Relaxed structures from a DFT study of SiH4 adsorbed on hydroxylated bixbyite Y2O3(111), with 3.1 bridging OH per nm²

They can include metastable forms and reference structures, such as a clean host or a free molecule. Learned potentials proposed many of the starting structures, and made any amorphous part.

A slab (H16O78SiY48), relaxed in r2SCAN+rVV10 with the first 49 atoms held:
143
Lattice="14.9658 0 0 -7.4829 12.9608 0 0 0 28" pbc="T T F"
H -1.825 3.313 5.002
H 5.525 9.718 5.001
H -3.696 12.884 5
H 0.259 6.599 5.153
H -1.896 9.438 5.152
H 1.629 9.884 5.155
O -1.912 3.443 5.949
O 5.454 9.578 5.948
O -3.539 12.895 5.947
O 0.044 6.606 6.089
O -1.782 9.615 6.089
O 1.737 9.692 6.09
O 3.625 6.319 6.573
O -3.821 6.657 6.573
O 0.195 12.936 6.573
O 10.947 0.073 6.771
O 9.253 3.142 6.771
O 2.075 3.438 6.77
O 5.58 3.372 6.772
O 7.615 6.438 6.772
O 9.425 9.44 6.77
Y -1.958 5.545 7.085
Y 3.656 8.487 7.086
Y -1.699 11.879 7.085
Y 3.739 2.058 7.239
Y 7.326 2.067 7.162
Y 11.31 2.204 7.24
Y 9.509 5.306 7.162
Y 5.612 5.577 7.162
Y 7.397 8.688 7.24
Y 1.765 5.472 7.426
Y -0.001 8.637 7.362
Y -3.624 8.691 7.426
Y 1.857 11.748 7.427
Y 0.221 2.395 7.503
Y -5.519 11.567 7.505
Y 5.295 11.95 7.504
O 1.839 0.818 7.775
O 13.335 1.179 7.775
O 7.274 10.954 7.776
O 5.481 0.798 8.087
O 11.531 4.343 8.086
O -0.264 4.528 8.118
O 5.435 7.81 8.087
O 3.69 10.464 8.118
O -3.429 10.92 8.118
O -1.657 7.545 8.301
O 1.773 7.75 8.301
O -0.12 10.617 8.302
O 7.577 2.306 9.32
O 5.704 5.235 9.313
O 9.17 5.387 9.311
O 11.018 1.922 9.487
O 3.647 2.448 9.482
O 7.781 8.579 9.476
O 2.049 5.157 9.642
O -4.04 8.603 9.639
O 1.987 12.153 9.65
O 0.229 2.15 9.728
O -5.739 11.685 9.73
O 5.506 12.079 9.729
Y 2.1 0.947 10.107
Y 13.093 1.341 10.107
Y 7.252 10.663 10.109
Y 5.62 1.339 10.199
Y 10.987 4.182 10.189
Y 5.84 7.419 10.19
Y 0.006 4.325 10.316
Y -3.745 10.79 10.318
Y 3.733 10.797 10.317
Y 7.485 4.312 10.376
Y 9.123 1.21 10.525
Y 3.971 4.445 10.49
Y 1.873 7.303 10.536
Y 9.346 7.292 10.487
Y -2.104 7.68 10.531
Y 0.218 10.927 10.53
O -0.221 6.488 10.906
O 1.971 9.528 10.911
O -1.762 9.901 10.907
O 4.021 0.022 11
O 12.933 3.471 10.998
O 5.493 9.456 11.005
O 7.189 0.049 11.208
O 11.316 6.186 11.184
O 3.938 6.708 11.184
O 5.796 3.222 11.428
O 9.275 3.386 11.419
O 7.394 6.333 11.392
O 13.181 0.858 12.342
O 1.628 1.109 12.339
O 7.62 10.981 12.347
O 0.276 4.125 12.519
O -4.066 10.661 12.516
O 3.788 11.15 12.508
O 3.427 4.297 12.597
O 9.482 7.844 12.585
O 9.498 0.842 12.654
O -1.836 7.796 12.844
O 1.634 7.48 12.855
O 0.176 10.618 12.855
Y -0.202 6.243 13.148
Y -2.01 9.997 13.149
Y -1.741 3.158 13.199
Y 2.191 9.679 13.165
Y 5.632 9.86 13.209
Y -3.877 12.904 13.204
Y 7.48 12.956 13.285
Y 3.635 6.462 13.422
Y -3.73 6.583 13.417
Y 7.645 6.582 13.542
Y 0.099 12.784 13.455
Y 11.325 0.133 13.573
Y 1.927 3.08 13.574
Y 9.429 3.08 13.589
Y 5.355 3.4 13.567
Y 9.176 9.731 13.572
O -1.965 12.132 13.846
O -2.064 5.192 13.859
O 9.406 5.276 13.909
O 5.686 5.552 13.89
O 4.013 8.588 13.868
O 7.316 2.202 14.014
O 3.779 1.967 14.075
O 11.388 2.314 14.075
O 7.284 8.678 14.089
O -0.049 2.032 14.557
O 2.089 11.798 14.643
O 5.744 11.902 14.56
O -5.7 11.985 14.556
O 1.85 5.224 14.687
O -3.871 8.753 14.675
H -0.288 2.046 15.488
H 5.839 11.694 15.493
H -5.569 12.184 15.487
H 1.77 5.345 15.637
H -3.72 8.764 15.624
H 1.944 11.765 15.592
H 7.424 0.569 15.705
Si 7.327 2.11 15.799
H 6.076 3.014 15.827
H 8.703 2.79 15.867
H 7.268 1.991 17.321

A slab (H16O78SiY48), relaxed in r2SCAN+rVV10 with the first 49 atoms held:
143
Lattice="14.9658 0 0 -7.4829 12.9608 0 0 0 28" pbc="T T F"
H -1.825 3.313 5.002
H 5.525 9.718 5.001
H -3.696 12.884 5
H 0.259 6.599 5.153
H -1.896 9.438 5.152
H 1.629 9.884 5.155
O -1.912 3.443 5.949
O 5.454 9.578 5.948
O -3.539 12.895 5.947
O 0.044 6.606 6.089
O -1.782 9.615 6.089
O 1.737 9.692 6.09
O 3.625 6.319 6.573
O -3.821 6.657 6.573
O 0.195 12.936 6.573
O 10.947 0.073 6.771
O 9.253 3.142 6.771
O 2.075 3.438 6.77
O 5.58 3.372 6.772
O 7.615 6.438 6.772
O 9.425 9.44 6.77
Y -1.958 5.545 7.085
Y 3.656 8.487 7.086
Y -1.699 11.879 7.085
Y 3.739 2.058 7.239
Y 7.326 2.067 7.162
Y 11.31 2.204 7.24
Y 9.509 5.306 7.162
Y 5.612 5.577 7.162
Y 7.397 8.688 7.24
Y 1.765 5.472 7.426
Y -0.001 8.637 7.362
Y -3.624 8.691 7.426
Y 1.857 11.748 7.427
Y 0.221 2.395 7.503
Y -5.519 11.567 7.505
Y 5.295 11.95 7.504
O 1.839 0.818 7.775
O 13.335 1.179 7.775
O 7.274 10.954 7.776
O 5.481 0.798 8.087
O 11.531 4.343 8.086
O -0.264 4.528 8.118
O 5.435 7.81 8.087
O 3.69 10.464 8.118
O -3.429 10.92 8.118
O -1.657 7.545 8.301
O 1.773 7.75 8.301
O -0.12 10.617 8.302
O 7.584 2.302 9.315
O 5.703 5.239 9.306
O 9.173 5.388 9.308
O 11.025 1.928 9.486
O 3.642 2.442 9.476
O 7.78 8.578 9.475
O 2.044 5.157 9.64
O -4.041 8.604 9.639
O 0.227 2.147 9.734
O -5.737 11.685 9.732
O 5.505 12.081 9.736
O 1.994 12.153 9.652
Y 2.102 0.945 10.112
Y 13.09 1.338 10.115
Y 7.253 10.659 10.111
Y 5.62 1.339 10.191
Y 10.988 4.188 10.191
Y 5.837 7.417 10.188
Y 0.013 4.326 10.313
Y -3.745 10.789 10.322
Y 3.735 10.791 10.32
Y 7.482 4.312 10.36
Y 9.138 1.215 10.521
Y 3.971 4.44 10.485
Y 1.877 7.298 10.538
Y 9.343 7.292 10.483
Y -2.106 7.684 10.531
Y 0.224 10.931 10.536
O -0.224 6.487 10.908
O 1.974 9.521 10.912
O -1.759 9.904 10.903
O 4.028 0.02 11.008
O 12.937 3.471 11.007
O 5.491 9.454 11.003
O 7.201 0.063 11.204
O 11.315 6.188 11.18
O 3.94 6.7 11.187
O 5.779 3.23 11.385
O 9.27 3.39 11.413
O 7.388 6.328 11.387
O 1.636 1.103 12.344
O 7.623 10.975 12.341
O 13.152 0.878 12.372
O 0.276 4.124 12.526
O -4.053 10.658 12.526
O 3.78 11.126 12.525
O 9.559 0.859 12.649
O 3.427 4.281 12.581
O 9.479 7.839 12.578
O 0.178 10.635 12.832
O 1.632 7.467 12.855
O -1.84 7.8 12.851
Y -0.209 6.252 13.143
Y -1.984 10.009 13.145
Y -1.686 3.172 13.185
Y 2.171 9.663 13.165
Y 5.635 9.832 13.217
Y -3.872 12.898 13.216
Y 7.478 12.95 13.287
Y 3.644 6.428 13.425
Y -3.747 6.576 13.414
Y 0.075 12.882 13.43
Y 5.428 3.332 13.536
Y 7.635 6.57 13.539
Y 11.319 0.058 13.609
Y 1.953 3.073 13.584
Y 9.283 3.063 13.581
Y 9.178 9.723 13.573
O -2.077 5.183 13.834
O 7.313 2.185 13.892
O 9.381 5.263 13.902
O 5.701 5.498 13.911
O 4.009 8.564 13.865
O -1.953 12.141 13.872
O 3.803 1.962 14.092
O 7.287 8.663 14.089
O 11.382 2.338 14.189
O -0.024 2.017 14.541
O 5.773 11.846 14.535
O 2.003 11.816 14.64
O -5.698 11.98 14.551
O 1.876 5.211 14.692
O -3.902 8.718 14.687
H -0.379 2.102 15.433
H 5.814 11.741 15.489
H -5.603 12.185 15.485
H 1.783 5.332 15.641
H -3.752 8.725 15.636
H 2.007 11.78 15.601
H 11.415 0.69 15.88
Si 11.363 2.242 15.976
H 9.955 2.877 15.951
H 12.721 2.935 16.038
H 11.282 2.122 17.5

A slab (H16O78SiY48), relaxed in r2SCAN+rVV10 with the first 49 atoms held:
143
Lattice="14.9658 0 0 -7.4829 12.9608 0 0 0 28" pbc="T T F"
H -1.825 3.313 5.002
H 5.525 9.718 5.001
H -3.696 12.884 5
H 0.259 6.599 5.153
H -1.896 9.438 5.152
H 1.629 9.884 5.155
O -1.912 3.443 5.949
O 5.454 9.578 5.948
O -3.539 12.895 5.947
O 0.044 6.606 6.089
O -1.782 9.615 6.089
O 1.737 9.692 6.09
O 3.625 6.319 6.573
O -3.821 6.657 6.573
O 0.195 12.936 6.573
O 10.947 0.073 6.771
O 9.253 3.142 6.771
O 2.075 3.438 6.77
O 5.58 3.372 6.772
O 7.615 6.438 6.772
O 9.425 9.44 6.77
Y -1.958 5.545 7.085
Y 3.656 8.487 7.086
Y -1.699 11.879 7.085
Y 3.739 2.058 7.239
Y 7.326 2.067 7.162
Y 11.31 2.204 7.24
Y 9.509 5.306 7.162
Y 5.612 5.577 7.162
Y 7.397 8.688 7.24
Y 1.765 5.472 7.426
Y -0.001 8.637 7.362
Y -3.624 8.691 7.426
Y 1.857 11.748 7.427
Y 0.221 2.395 7.503
Y -5.519 11.567 7.505
Y 5.295 11.95 7.504
O 1.839 0.818 7.775
O 13.335 1.179 7.775
O 7.274 10.954 7.776
O 5.481 0.798 8.087
O 11.531 4.343 8.086
O -0.264 4.528 8.118
O 5.435 7.81 8.087
O 3.69 10.464 8.118
O -3.429 10.92 8.118
O -1.657 7.545 8.301
O 1.773 7.75 8.301
O -0.12 10.617 8.302
O 7.565 2.317 9.308
O 5.686 5.237 9.315
O 9.171 5.397 9.306
O 11.024 1.928 9.474
O 3.642 2.443 9.485
O 7.778 8.581 9.477
O -4.037 8.607 9.64
O 1.991 12.152 9.64
O 0.229 2.148 9.736
O 2.047 5.152 9.651
O -5.735 11.686 9.735
O 5.506 12.081 9.731
Y 2.099 0.951 10.116
Y 13.091 1.344 10.11
Y 7.251 10.663 10.113
Y 5.619 1.345 10.191
Y 10.99 4.192 10.187
Y 5.834 7.419 10.191
Y -0.002 4.325 10.32
Y -3.741 10.782 10.313
Y 3.735 10.804 10.322
Y 7.478 4.32 10.36
Y 9.129 1.218 10.484
Y 3.968 4.434 10.52
Y 1.873 7.296 10.536
Y 9.345 7.296 10.485
Y -2.099 7.68 10.538
Y 0.226 10.937 10.532
O -0.223 6.486 10.912
O 1.975 9.527 10.903
O -1.752 9.906 10.909
O 4.022 0.016 11.007
O 12.927 3.473 11.002
O 5.488 9.457 11.008
O 7.187 0.062 11.181
O 11.318 6.193 11.187
O 3.939 6.687 11.204
O 5.787 3.232 11.412
O 9.271 3.393 11.387
O 7.393 6.336 11.385
O 13.178 0.866 12.341
O 7.621 10.988 12.345
O 1.669 1.125 12.374
O 0.265 4.119 12.525
O -4.049 10.655 12.526
O 3.775 11.137 12.527
O 9.534 0.827 12.578
O 3.45 4.247 12.647
O 9.479 7.847 12.582
O 1.641 7.483 12.832
O -1.831 7.808 12.856
O 0.194 10.648 12.852
Y 2.179 9.669 13.145
Y -1.963 10.01 13.145
Y -1.784 3.159 13.216
Y -0.198 6.244 13.165
Y 5.625 9.86 13.216
Y -3.891 12.829 13.186
Y 14.96 0.005 13.29
Y 3.638 6.449 13.429
Y -3.736 6.585 13.425
Y 0.087 12.912 13.415
Y 9.357 3.058 13.539
Y 7.657 6.589 13.536
Y 11.316 0.145 13.573
Y 1.877 3.123 13.608
Y 5.495 3.385 13.58
Y 9.169 9.728 13.583
O -1.955 12.162 13.833
O 7.351 2.2 13.903
O -2.069 5.201 13.865
O 9.395 5.269 13.912
O 5.721 5.53 13.891
O 4.01 8.576 13.872
O 11.343 2.313 14.089
O 7.282 8.681 14.091
O 3.82 1.929 14.191
O -0.109 2.035 14.534
O -5.723 11.968 14.544
O 1.754 5.31 14.641
O 5.742 11.9 14.553
O -3.905 8.728 14.691
O 2.02 11.976 14.688
H -5.484 12.218 15.444
H -0.225 2.061 15.488
H 5.866 11.712 15.487
H 1.725 5.322 15.602
H -3.754 8.748 15.64
H 1.952 11.843 15.637
H 2.372 2.722 15.879
H 4.993 2.915 15.949
Si 3.748 2.003 15.979
H 3.691 0.482 16.052
H 3.681 2.145 17.502

A slab (H16O78SiY48), relaxed in r2SCAN+rVV10 with the first 49 atoms held:
143
Lattice="14.9658 0 0 -7.4829 12.9608 0 0 0 28" pbc="T T F"
H -1.825 3.313 5.002
H 5.525 9.718 5.001
H -3.696 12.884 5
H 0.259 6.599 5.153
H -1.896 9.438 5.152
H 1.629 9.884 5.155
O -1.912 3.443 5.949
O 5.454 9.578 5.948
O -3.539 12.895 5.947
O 0.044 6.606 6.089
O -1.782 9.615 6.089
O 1.737 9.692 6.09
O 3.625 6.319 6.573
O -3.821 6.657 6.573
O 0.195 12.936 6.573
O 10.947 0.073 6.771
O 9.253 3.142 6.771
O 2.075 3.438 6.77
O 5.58 3.372 6.772
O 7.615 6.438 6.772
O 9.425 9.44 6.77
Y -1.958 5.545 7.085
Y 3.656 8.487 7.086
Y -1.699 11.879 7.085
Y 3.739 2.058 7.239
Y 7.326 2.067 7.162
Y 11.31 2.204 7.24
Y 9.509 5.306 7.162
Y 5.612 5.577 7.162
Y 7.397 8.688 7.24
Y 1.765 5.472 7.426
Y -0.001 8.637 7.362
Y -3.624 8.691 7.426
Y 1.857 11.748 7.427
Y 0.221 2.395 7.503
Y -5.519 11.567 7.505
Y 5.295 11.95 7.504
O 1.839 0.818 7.775
O 13.335 1.179 7.775
O 7.274 10.954 7.776
O 5.481 0.798 8.087
O 11.531 4.343 8.086
O -0.264 4.528 8.118
O 5.435 7.81 8.087
O 3.69 10.464 8.118
O -3.429 10.92 8.118
O -1.657 7.545 8.301
O 1.773 7.75 8.301
O -0.12 10.617 8.302
O 7.572 2.313 9.308
O 5.703 5.242 9.308
O 9.173 5.395 9.308
O 11.026 1.927 9.478
O 3.641 2.443 9.477
O 7.78 8.581 9.478
O 2.045 5.156 9.643
O -4.039 8.607 9.643
O 1.992 12.149 9.644
O 0.229 2.148 9.733
O -5.736 11.684 9.734
O 5.505 12.081 9.734
Y 2.101 0.945 10.111
Y 13.094 1.343 10.111
Y 7.252 10.663 10.112
Y 5.617 1.341 10.189
Y 10.993 4.189 10.188
Y 5.838 7.42 10.189
Y 0.005 4.321 10.324
Y -3.741 10.791 10.324
Y 3.734 10.8 10.325
Y 7.483 4.317 10.36
Y 9.13 1.215 10.486
Y 3.972 4.441 10.486
Y 1.875 7.292 10.536
Y 9.345 7.294 10.486
Y -2.104 7.685 10.535
Y 0.226 10.935 10.537
O -0.226 6.486 10.908
O 1.975 9.517 10.909
O -1.751 9.908 10.909
O 4.025 0.022 11.01
O 12.931 3.47 11.01
O 5.491 9.458 11.01
O 7.187 0.061 11.188
O 11.316 6.189 11.188
O 3.944 6.701 11.188
O 5.785 3.229 11.393
O 9.274 3.391 11.393
O 7.389 6.331 11.393
O 13.184 0.865 12.35
O 1.643 1.105 12.35
O 7.621 10.98 12.35
O 0.273 4.123 12.533
O -4.048 10.659 12.533
O 3.773 11.131 12.534
O 9.535 0.828 12.585
O 3.435 4.283 12.584
O 9.478 7.838 12.585
O 1.64 7.458 12.852
O -1.843 7.806 12.851
O 0.2 10.647 12.852
Y -0.212 6.242 13.148
Y 2.179 9.652 13.149
Y -1.971 10.017 13.149
Y -1.76 3.156 13.216
Y 5.626 9.853 13.216
Y -3.867 12.902 13.216
Y 7.483 12.957 13.287
Y 3.654 6.427 13.424
Y -3.741 6.577 13.423
Y 0.086 12.907 13.424
Y 9.355 3.051 13.544
Y 5.45 3.328 13.543
Y 7.642 6.571 13.544
Y 11.317 0.146 13.572
Y 1.953 3.081 13.572
Y 9.177 9.724 13.571
O 7.348 2.192 13.925
O -2.068 5.195 13.877
O 9.39 5.263 13.925
O 5.709 5.495 13.925
O 4.014 8.567 13.876
O -1.948 12.149 13.877
O 3.811 1.966 14.098
O 11.354 2.313 14.097
O 7.282 8.672 14.098
O -0.048 2.03 14.563
O 5.745 11.9 14.564
O -5.699 11.981 14.564
O 1.901 5.205 14.709
O -3.917 8.71 14.706
O 2.02 11.998 14.709
H -0.282 2.041 15.495
H 5.855 11.693 15.495
H -5.573 12.18 15.495
H -0.4 7.291 15.62
H 1.365 8.965 15.63
H -0.967 9.655 15.622
H 1.808 5.321 15.658
H -3.771 8.733 15.655
H 1.966 11.86 15.658
Si -0.002 8.636 16.105
H -0.009 8.633 17.585
